Relaxed structures from a DFT study of O2 adsorbed on hydroxylated monoclinic ZrO2(-111), with 4.5 bridging OH per nm²

They can include metastable forms and reference structures, such as a clean host or a free molecule. Learned potentials proposed many of the starting structures, and made any amorphous part.

A slab (H12O80Zr36, net moment 2 μB), relaxed in r2SCAN+rVV10 with the first 45 atoms held:
128
Lattice="11.9703 0 0 -4.9808 11.1149 0 0 0 27" pbc="T T F"
H 0.136 2.003 5.001
H 6.455 5.707 5.001
H 0.808 9.414 5
H 7.439 2.711 5.131
H 1.79 6.416 5.131
H -3.862 10.115 5.135
O -0.314 2.757 5.399
O 6.005 6.461 5.4
O 0.357 10.167 5.4
O 7.946 3.331 5.665
O 2.297 7.037 5.664
O -3.355 10.739 5.665
O 10.665 0.424 6.316
O 5.014 4.129 6.315
O -0.636 7.834 6.316
O 4.149 0.677 6.63
O 8.146 0.699 6.563
Zr 9.684 2.355 6.648
O -1.501 4.382 6.631
O 2.496 4.404 6.561
Zr 4.033 6.059 6.648
O -3.155 8.109 6.562
O 4.819 8.087 6.63
Zr -1.617 9.764 6.647
Zr 3.741 2.632 7.046
Zr -1.91 6.337 7.046
Zr 4.411 10.042 7.046
Zr 6.226 0.108 7.101
Zr 0.575 3.813 7.1
Zr 6.894 7.518 7.101
O 1.75 2.014 7.175
O 8.07 5.719 7.178
O 2.42 9.424 7.178
Zr 0.501 0.4 7.405
Zr 6.821 4.106 7.405
Zr 1.17 7.811 7.405
O 5.89 2.14 7.743
O 0.24 5.845 7.743
O 6.559 9.55 7.743
O -0.659 2.231 8.026
O 5.661 5.936 8.027
O 0.011 9.641 8.027
O 8.57 3.07 8.241
O 2.919 6.775 8.241
O -2.731 10.48 8.24
O 3.796 3.013 8.99
O -1.853 6.717 8.988
O 4.467 10.424 8.988
O 6.684 0.197 9.319
O 1.037 3.901 9.319
O 7.355 7.605 9.317
O 0.242 0.315 9.546
O 6.562 4.02 9.546
O 0.911 7.724 9.546
Zr 5.559 2.033 9.848
Zr -0.087 5.734 9.844
Zr 6.231 9.44 9.844
O 4.245 0.464 10.013
O -1.403 4.168 10.011
O 4.915 7.874 10.009
Zr -0.282 2.341 10.171
Zr 6.036 6.045 10.17
Zr 0.386 9.75 10.169
Zr 8.62 3.556 10.261
Zr 2.969 7.263 10.261
Zr -2.682 10.966 10.262
O 9.743 1.726 10.42
O 4.091 5.432 10.419
O -1.559 9.135 10.418
Zr 8.424 0.16 10.584
Zr 2.778 3.863 10.591
Zr -2.876 7.568 10.585
O 1.777 1.875 10.886
O 8.097 5.579 10.884
O 2.445 9.287 10.882
O 7.303 1.996 11.112
O 1.653 5.699 11.114
O -3.999 9.403 11.111
O 4.541 2.883 11.448
O -1.11 6.585 11.441
O 5.208 10.29 11.44
O -0.227 2.835 12.197
O 6.098 6.545 12.194
O 0.442 10.24 12.196
O 8.995 3.662 12.396
O 3.344 7.374 12.393
O -2.306 11.066 12.394
O 8.096 0.049 12.687
O 2.443 3.752 12.697
O -3.205 7.458 12.69
Zr 1.527 1.778 13.024
Zr 7.847 5.485 13.022
Zr 2.195 9.192 13.022
O 0.268 0.177 13.255
Zr 7.766 2.085 13.324
O 6.589 3.884 13.266
Zr 2.116 5.792 13.325
O 0.939 7.587 13.259
Zr -3.535 9.494 13.327
Zr 4.6 3.261 13.396
Zr -1.049 6.964 13.379
Zr 5.27 10.671 13.378
O 9.838 1.515 13.796
Zr -1.35 3.54 13.788
O 4.19 5.232 13.771
Zr 4.969 7.252 13.781
O -1.462 8.923 13.797
Zr -0.681 10.948 13.786
O 5.846 1.482 13.853
O 0.193 5.197 13.87
O 6.512 8.903 13.867
O 3.323 1.754 14.114
O -2.327 5.467 14.118
O 3.992 9.176 14.118
O 0.392 2.562 14.765
O 6.71 6.272 14.762
O 1.062 9.972 14.765
O 8.649 3.138 15.033
O 3.009 6.839 15.033
O -2.653 10.546 15.031
H 0.902 3.192 15.285
H 7.219 6.897 15.29
H 1.572 10.601 15.285
H 1.875 0.183 15.428
H 8.203 3.897 15.426
H 2.557 7.59 15.434
O 5.009 3.442 16.067
O 5.796 4.148 16.646

A slab (H12O80Zr36, net moment 2 μB), relaxed in r2SCAN+rVV10 with the first 45 atoms held:
128
Lattice="11.9703 0 0 -4.9808 11.1149 0 0 0 27" pbc="T T F"
H 0.136 2.003 5.001
H 6.455 5.707 5.001
H 0.808 9.414 5
H 7.439 2.711 5.131
H 1.79 6.416 5.131
H -3.862 10.115 5.135
O -0.314 2.757 5.399
O 6.005 6.461 5.4
O 0.357 10.167 5.4
O 7.946 3.331 5.665
O 2.297 7.037 5.664
O -3.355 10.739 5.665
O 10.665 0.424 6.316
O 5.014 4.129 6.315
O -0.636 7.834 6.316
O 4.149 0.677 6.63
O 8.146 0.699 6.563
Zr 9.684 2.355 6.648
O -1.501 4.382 6.631
O 2.496 4.404 6.561
Zr 4.033 6.059 6.648
O -3.155 8.109 6.562
O 4.819 8.087 6.63
Zr -1.617 9.764 6.647
Zr 3.741 2.632 7.046
Zr -1.91 6.337 7.046
Zr 4.411 10.042 7.046
Zr 6.226 0.108 7.101
Zr 0.575 3.813 7.1
Zr 6.894 7.518 7.101
O 1.75 2.014 7.175
O 8.07 5.719 7.178
O 2.42 9.424 7.178
Zr 0.501 0.4 7.405
Zr 6.821 4.106 7.405
Zr 1.17 7.811 7.405
O 5.89 2.14 7.743
O 0.24 5.845 7.743
O 6.559 9.55 7.743
O -0.659 2.231 8.026
O 5.661 5.936 8.027
O 0.011 9.641 8.027
O 8.57 3.07 8.241
O 2.919 6.775 8.241
O -2.731 10.48 8.24
O 3.797 3.012 8.988
O -1.853 6.719 8.987
O 4.466 10.423 8.99
O 6.687 0.196 9.32
O 1.036 3.9 9.317
O 7.354 7.607 9.318
O 0.242 0.315 9.546
O 6.561 4.019 9.546
O 0.911 7.725 9.546
Zr 5.563 2.03 9.844
Zr -0.088 5.735 9.844
Zr 6.229 9.443 9.848
O 4.247 0.464 10.011
O -1.404 4.169 10.009
O 4.915 7.874 10.013
Zr -0.283 2.34 10.169
Zr 6.036 6.045 10.169
Zr 0.387 9.751 10.171
Zr 8.619 3.558 10.261
Zr 2.968 7.261 10.262
Zr -2.681 10.966 10.261
O 9.742 1.727 10.419
O 4.091 5.43 10.418
O -1.558 9.136 10.42
Zr 8.429 0.158 10.591
Zr 2.774 3.864 10.585
Zr -2.877 7.57 10.584
O 1.777 1.874 10.884
O 8.096 5.582 10.881
O 2.446 9.285 10.887
O 7.304 1.994 11.115
O 1.651 5.698 11.111
O -3.998 9.406 11.112
O 4.54 2.88 11.441
O -1.111 6.585 11.44
O 5.211 10.293 11.448
O -0.222 2.84 12.193
O 6.092 6.535 12.196
O 0.442 10.245 12.197
O 8.994 3.669 12.393
O 3.345 7.361 12.394
O -2.305 11.071 12.395
O 8.094 0.047 12.697
O 2.445 3.753 12.69
O -3.204 7.459 12.687
Zr 1.527 1.78 13.022
Zr 7.846 5.487 13.022
Zr 2.197 9.188 13.024
O 0.269 0.179 13.265
Zr 7.766 2.087 13.325
O 6.59 3.882 13.259
Zr 2.116 5.789 13.327
O 0.938 7.587 13.254
Zr -3.535 9.495 13.324
Zr 4.601 3.259 13.379
Zr -1.05 6.966 13.377
Zr 5.269 10.671 13.396
O 9.841 1.527 13.771
Zr -1.351 3.547 13.781
O 4.189 5.218 13.797
Zr 4.97 7.244 13.786
O -1.463 8.925 13.796
Zr -0.681 10.95 13.788
O 5.844 1.492 13.87
O 0.192 5.199 13.867
O 6.516 8.891 13.852
O 3.323 1.762 14.118
O -2.327 5.471 14.117
O 3.993 9.165 14.114
O 0.39 2.568 14.762
O 6.713 6.267 14.765
O 1.062 9.972 14.765
O 8.659 3.135 15.033
O 2.998 6.841 15.031
O -2.651 10.547 15.033
H 0.897 3.195 15.288
H 7.224 6.894 15.287
H 1.571 10.602 15.285
H 1.885 0.192 15.426
H 8.207 3.885 15.434
H 2.545 7.593 15.428
O 5.685 10.849 16.065
O 11.446 0.449 16.644

A slab (H12O80Zr36, net moment 2 μB), relaxed in r2SCAN+rVV10 with the first 45 atoms held:
128
Lattice="11.9703 0 0 -4.9808 11.1149 0 0 0 27" pbc="T T F"
H 0.136 2.003 5.001
H 6.455 5.707 5.001
H 0.808 9.414 5
H 7.439 2.711 5.131
H 1.79 6.416 5.131
H -3.862 10.115 5.135
O -0.314 2.757 5.399
O 6.005 6.461 5.4
O 0.357 10.167 5.4
O 7.946 3.331 5.665
O 2.297 7.037 5.664
O -3.355 10.739 5.665
O 10.665 0.424 6.316
O 5.014 4.129 6.315
O -0.636 7.834 6.316
O 4.149 0.677 6.63
O 8.146 0.699 6.563
Zr 9.684 2.355 6.648
O -1.501 4.382 6.631
O 2.496 4.404 6.561
Zr 4.033 6.059 6.648
O -3.155 8.109 6.562
O 4.819 8.087 6.63
Zr -1.617 9.764 6.647
Zr 3.741 2.632 7.046
Zr -1.91 6.337 7.046
Zr 4.411 10.042 7.046
Zr 6.226 0.108 7.101
Zr 0.575 3.813 7.1
Zr 6.894 7.518 7.101
O 1.75 2.014 7.175
O 8.07 5.719 7.178
O 2.42 9.424 7.178
Zr 0.501 0.4 7.405
Zr 6.821 4.106 7.405
Zr 1.17 7.811 7.405
O 5.89 2.14 7.743
O 0.24 5.845 7.743
O 6.559 9.55 7.743
O -0.659 2.231 8.026
O 5.661 5.936 8.027
O 0.011 9.641 8.027
O 8.57 3.07 8.241
O 2.919 6.775 8.241
O -2.731 10.48 8.24
O 3.796 3.014 8.986
O -1.854 6.715 8.99
O 4.466 10.419 8.99
O 6.686 0.194 9.316
O 1.034 3.902 9.318
O 7.356 7.605 9.321
O 0.241 0.313 9.545
O 6.561 4.019 9.546
O 0.912 7.725 9.545
Zr 5.562 2.029 9.843
Zr -0.09 5.736 9.845
Zr 6.232 9.44 9.847
O 4.245 0.465 10.01
O -1.404 4.169 10.019
O 4.916 7.873 10.016
Zr -0.284 2.339 10.17
Zr 6.037 6.044 10.17
Zr 0.387 9.75 10.169
Zr 8.618 3.552 10.264
Zr 2.968 7.263 10.263
Zr -2.682 10.966 10.261
O 9.742 1.722 10.415
O 4.089 5.434 10.419
O -1.56 9.136 10.418
Zr 8.425 0.157 10.587
Zr 2.772 3.866 10.583
Zr -2.874 7.568 10.591
O 1.775 1.874 10.883
O 8.099 5.576 10.887
O 2.445 9.284 10.889
O 7.301 1.99 11.111
O 1.648 5.705 11.118
O -3.997 9.403 11.117
O 4.536 2.887 11.431
O -1.097 6.598 11.445
O 5.213 10.292 11.444
O -0.231 2.824 12.197
O 6.094 6.533 12.195
O 0.449 10.245 12.189
O 8.987 3.647 12.397
O 3.327 7.369 12.402
O -2.303 11.072 12.397
O 8.097 0.043 12.691
O 2.439 3.753 12.683
O -3.204 7.453 12.694
Zr 1.521 1.781 13.024
Zr 7.844 5.475 13.024
Zr 2.196 9.202 13.031
O 0.274 0.172 13.267
Zr 7.76 2.073 13.339
O 6.588 3.876 13.278
Zr 2.123 5.789 13.33
O 0.948 7.586 13.349
Zr -3.527 9.492 13.334
Zr 4.594 3.257 13.368
Zr -1.051 6.953 13.391
Zr 5.274 10.664 13.385
O 5.818 1.478 13.795
O 9.841 1.507 13.794
Zr -1.355 3.528 13.788
O 4.188 5.219 13.774
Zr 4.976 7.242 13.788
O -1.459 8.916 13.807
Zr -0.676 10.975 13.775
O 0.195 5.18 13.858
O 6.523 8.897 13.876
O 3.312 1.779 14.124
O -2.329 5.455 14.112
O 4.003 9.158 14.109
O 0.388 2.558 14.767
O 6.713 6.265 14.766
O 1.033 10.003 14.764
O 8.653 3.128 15.033
O -2.63 10.551 15.037
O 3.056 6.826 15.054
H 0.901 3.19 15.281
H 7.221 6.902 15.28
H 0.745 9.261 15.306
H 1.9 0.19 15.434
H 8.198 3.879 15.431
H 2.656 7.599 15.464
O -0.694 6.988 16.17
O 0.193 7.606 16.705

A slab (H12O80Zr36, net moment 2 μB), relaxed in r2SCAN+rVV10 with the first 45 atoms held:
128
Lattice="11.9703 0 0 -4.9808 11.1149 0 0 0 27" pbc="T T F"
H 0.136 2.003 5.001
H 6.455 5.707 5.001
H 0.808 9.414 5
H 7.439 2.711 5.131
H 1.79 6.416 5.131
H -3.862 10.115 5.135
O -0.314 2.757 5.399
O 6.005 6.461 5.4
O 0.357 10.167 5.4
O 7.946 3.331 5.665
O 2.297 7.037 5.664
O -3.355 10.739 5.665
O 10.665 0.424 6.316
O 5.014 4.129 6.315
O -0.636 7.834 6.316
O 4.149 0.677 6.63
O 8.146 0.699 6.563
Zr 9.684 2.355 6.648
O -1.501 4.382 6.631
O 2.496 4.404 6.561
Zr 4.033 6.059 6.648
O -3.155 8.109 6.562
O 4.819 8.087 6.63
Zr -1.617 9.764 6.647
Zr 3.741 2.632 7.046
Zr -1.91 6.337 7.046
Zr 4.411 10.042 7.046
Zr 6.226 0.108 7.101
Zr 0.575 3.813 7.1
Zr 6.894 7.518 7.101
O 1.75 2.014 7.175
O 8.07 5.719 7.178
O 2.42 9.424 7.178
Zr 0.501 0.4 7.405
Zr 6.821 4.106 7.405
Zr 1.17 7.811 7.405
O 5.89 2.14 7.743
O 0.24 5.845 7.743
O 6.559 9.55 7.743
O -0.659 2.231 8.026
O 5.661 5.936 8.027
O 0.011 9.641 8.027
O 8.57 3.07 8.241
O 2.919 6.775 8.241
O -2.731 10.48 8.24
O 3.805 3.046 8.968
O -1.855 6.726 8.996
O 4.476 10.43 8.991
O 6.682 0.191 9.306
O 1.032 3.908 9.304
O 7.357 7.605 9.332
O 0.237 0.305 9.541
O 6.564 4.028 9.545
O 0.918 7.737 9.545
Zr 5.557 2.031 9.832
Zr -0.093 5.747 9.844
Zr 6.228 9.437 9.861
O 4.239 0.453 9.975
O -1.403 4.177 9.995
O 4.916 7.877 10.008
Zr -0.28 2.334 10.126
Zr 6.054 6.039 10.213
Zr 0.38 9.754 10.165
Zr 8.614 3.588 10.272
Zr 2.975 7.274 10.26
Zr -2.679 10.954 10.252
O 9.758 1.74 10.445
O -1.559 9.13 10.436
O 4.104 5.435 10.462
Zr 8.432 0.171 10.57
Zr 2.767 3.872 10.559
Zr -2.89 7.547 10.621
O 1.773 1.872 10.85
O 8.114 5.59 10.916
O 2.449 9.31 10.893
O 7.311 1.984 11.062
O 1.658 5.72 11.104
O -4.003 9.397 11.133
O 4.439 2.791 11.392
O -1.097 6.591 11.459
O 5.21 10.318 11.469
O -0.173 2.886 12.146
O 6.133 6.648 12.208
O 0.455 10.293 12.193
O 9.043 3.663 12.399
O 3.361 7.412 12.395
O -2.32 11.07 12.387
O 8.136 0.135 12.694
O 2.462 3.776 12.674
O 6.491 3.925 12.745
O -3.199 7.445 12.745
Zr 1.581 1.778 12.99
Zr 2.196 9.235 13.025
Zr 7.832 5.436 13.146
O 0.236 0.244 13.244
Zr 7.701 2.167 13.253
Zr 4.598 3.304 13.3
Zr 2.166 5.828 13.314
O 0.958 7.63 13.272
Zr -3.562 9.501 13.334
Zr -1.037 6.991 13.392
Zr 5.239 10.779 13.404
Zr -1.216 3.588 13.677
O 5.833 1.575 13.831
O 4.208 5.245 13.793
Zr 4.998 7.33 13.767
O -1.46 8.956 13.797
O 6.471 8.987 13.845
Zr -0.692 10.971 13.776
O 0.262 5.223 13.857
O 9.726 1.7 14.044
O 3.339 1.772 14.088
O -2.233 5.429 14.11
O 3.983 9.263 14.118
O 0.475 2.582 14.719
O 7.755 3.695 14.81
O 6.659 6.313 14.77
O 1.062 10.046 14.76
O 3.046 6.894 15.024
O -2.684 10.584 15.012
H 0.998 3.232 15.199
H 1.574 10.681 15.272
H 1.837 0.219 15.405
H 6.501 5.595 15.394
H 2.588 7.642 15.423
H 8.388 3.716 15.533
O -1.567 3.63 16.533
O 10.589 2.666 17.232

A slab (H12O80Zr36, net moment 2 μB), relaxed in r2SCAN+rVV10 with the first 45 atoms held:
128
Lattice="11.9703 0 0 -4.9808 11.1149 0 0 0 27" pbc="T T F"
H 0.14 2 5
H 6.46 5.71 5
H 0.81 9.41 5
H 7.44 2.71 5.13
H 1.79 6.42 5.13
H -3.86 10.12 5.14
O -0.31 2.76 5.4
O 6 6.46 5.4
O 0.36 10.17 5.4
O 7.95 3.33 5.66
O 2.3 7.04 5.66
O -3.36 10.74 5.66
O 10.66 0.42 6.32
O 5.01 4.13 6.32
O -0.64 7.83 6.32
O 4.15 0.68 6.63
O 8.15 0.7 6.56
Zr 9.68 2.36 6.65
O -1.5 4.38 6.63
O 2.5 4.4 6.56
Zr 4.03 6.06 6.65
O -3.16 8.11 6.56
O 4.82 8.09 6.63
Zr -1.62 9.76 6.65
Zr 3.74 2.63 7.05
Zr -1.91 6.34 7.05
Zr 4.41 10.04 7.05
Zr 6.23 0.11 7.1
Zr 0.57 3.81 7.1
Zr 6.89 7.52 7.1
O 1.75 2.01 7.18
O 8.07 5.72 7.18
O 2.42 9.42 7.18
Zr 0.5 0.4 7.4
Zr 6.82 4.11 7.4
Zr 1.17 7.81 7.4
O 5.89 2.14 7.74
O 0.24 5.84 7.74
O 6.56 9.55 7.74
O -0.66 2.23 8.03
O 5.66 5.94 8.03
O 0.01 9.64 8.03
O 8.57 3.07 8.24
O 2.92 6.78 8.24
O -2.73 10.48 8.24
O 3.798 3.013 8.991
O -1.852 6.721 8.991
O 4.468 10.421 8.992
O 6.688 0.196 9.316
O 1.035 3.902 9.32
O 7.358 7.608 9.32
O 0.243 0.313 9.545
O 6.563 4.021 9.543
O 0.912 7.724 9.543
Zr 5.563 2.031 9.843
Zr -0.089 5.737 9.848
Zr 6.234 9.441 9.845
O 4.247 0.464 10.009
O -1.405 4.169 10.011
O 4.917 7.875 10.012
Zr -0.282 2.34 10.169
Zr 6.038 6.047 10.171
Zr 0.387 9.75 10.169
Zr 8.619 3.557 10.262
Zr 2.97 7.263 10.261
Zr -2.68 10.968 10.261
O 9.742 1.726 10.419
O 4.092 5.432 10.419
O -1.558 9.138 10.42
Zr 8.426 0.16 10.586
Zr 2.775 3.865 10.585
Zr -2.872 7.569 10.593
O 1.776 1.876 10.883
O 8.097 5.58 10.887
O 2.446 9.284 10.884
O 7.302 1.994 11.111
O 1.653 5.702 11.113
O -3.996 9.405 11.116
O 4.541 2.88 11.441
O -1.108 6.588 11.448
O 5.211 10.291 11.442
O -0.227 2.831 12.196
O 6.093 6.541 12.198
O 0.448 10.25 12.194
O 8.995 3.657 12.394
O 3.346 7.367 12.396
O -2.306 11.079 12.394
O 8.096 0.048 12.69
O 2.446 3.754 12.688
O -3.206 7.457 12.698
Zr 1.526 1.782 13.023
Zr 7.848 5.484 13.025
Zr 2.197 9.191 13.022
O 0.271 0.178 13.261
Zr 7.767 2.085 13.327
O 6.589 3.883 13.256
Zr 2.117 5.79 13.325
O 0.94 7.589 13.267
Zr -3.534 9.498 13.326
Zr 4.601 3.261 13.378
Zr -1.049 6.966 13.396
Zr 5.271 10.669 13.38
O 9.84 1.514 13.797
Zr -1.349 3.539 13.786
O 4.189 5.221 13.796
Zr 4.971 7.246 13.789
O -1.459 8.937 13.772
Zr -0.68 10.957 13.781
O 5.844 1.494 13.868
O 0.197 5.187 13.854
O 6.513 8.903 13.871
O 3.324 1.766 14.118
O -2.326 5.46 14.114
O 3.993 9.172 14.118
O 0.393 2.563 14.765
O 6.713 6.267 14.766
O 1.061 9.978 14.763
O 8.649 3.136 15.031
O 3.001 6.843 15.034
O -2.641 10.545 15.033
H 0.903 3.193 15.285
H 7.222 6.896 15.288
H 1.569 10.605 15.289
H 1.889 0.181 15.435
H 8.196 3.889 15.429
H 2.555 7.602 15.427
O -0.632 7.148 16.068
O 0.169 7.841 16.644
